Relaxed structures from a DFT study of Y on Hf's site in HfZrO4 (P-1)

They can include metastable forms and reference structures, such as a clean host or a free molecule. Learned potentials proposed many of the starting structures, and made any amorphous part.

A periodic cell (Hf11O48YZr12, net moment 1 μB), relaxed in DD-RSH-CAM:
72
Lattice="-6.0065 5.1987 -5.2178 -6.0416 -5.2094 -5.2139 -3.3502 0.0228 10.493" pbc="T T T"
O -8.549 -0.921 -7.015
Zr -10.259 0.193 -6.734
Hf -7.369 -2.406 -6.285
Hf -7.38 2.785 -6.293
O -9.081 1.705 -5.991
O -10.946 -1.272 -5.319
O -6.257 -3.999 -5.181
O -6.253 1.274 -5.083
O -11.379 1.275 -5.042
O -8.119 -1.729 -4.399
O -8.103 3.498 -4.428
Hf -9.839 -2.808 -4.108
Hf -9.811 2.392 -4.113
Zr -12.068 -0.19 -3.659
Zr -6.948 -0.21 -3.674
O -8.624 0.905 -3.366
O -10.527 -1.332 -2.699
O -5.339 3.86 -2.735
O -5.424 -1.256 -2.619
O -10.909 1.38 -2.456
O -5.806 1.371 -2.461
O -5.858 -3.89 -2.405
O -7.723 -0.905 -1.793
O -2.547 -0.909 -1.837
O -7.638 4.314 -1.81
O -12.803 -0.815 -1.715
Zr -14.606 0.129 -1.52
Zr -9.374 0.222 -1.481
Zr -4.246 0.224 -1.494
Hf -6.462 2.827 -1.064
Hf -6.478 -2.37 -1.047
O -3.053 1.721 -0.768
O -8.189 -3.461 -0.741
O -8.171 1.719 -0.741
O -10.053 -1.26 -0.083
O -4.906 -1.265 -0.068
O -10.49 1.297 0.162
O -5.364 1.272 0.153
O -7.23 -1.698 0.823
O -12.345 -1.749 0.854
O -7.192 3.486 0.854
Hf -8.949 -2.795 1.128
Hf -8.902 2.381 1.131
Zr -0.885 -0.203 1.518
Zr -11.174 -0.227 1.585
Zr -6.033 -0.212 1.552
O -2.584 0.916 1.836
O -7.79 -4.322 1.853
O -12.847 0.809 1.888
O -7.726 0.89 1.873
O -9.591 -1.337 2.538
O -4.434 -1.302 2.523
O -9.592 3.87 2.538
O -10.075 -3.838 2.759
O -10.03 1.354 2.791
O -4.903 1.357 2.764
O -6.786 -0.951 3.434
Zr -3.293 0.274 3.72
Zr -8.485 0.224 3.759
Hf -5.422 -2.289 4.153
Hf -5.577 2.83 4.179
O -7.186 -3.522 4.358
O -7.285 1.723 4.469
O -9.204 -1.21 5.136
O -3.904 -1.223 5.121
O -9.144 3.908 5.141
O -4.473 1.299 5.364
O -6.208 -1.652 5.973
Y -8.042 -2.732 6.436
Hf -8.038 2.402 6.367
Zr -5.157 -0.176 6.769
O -6.87 0.892 7.097
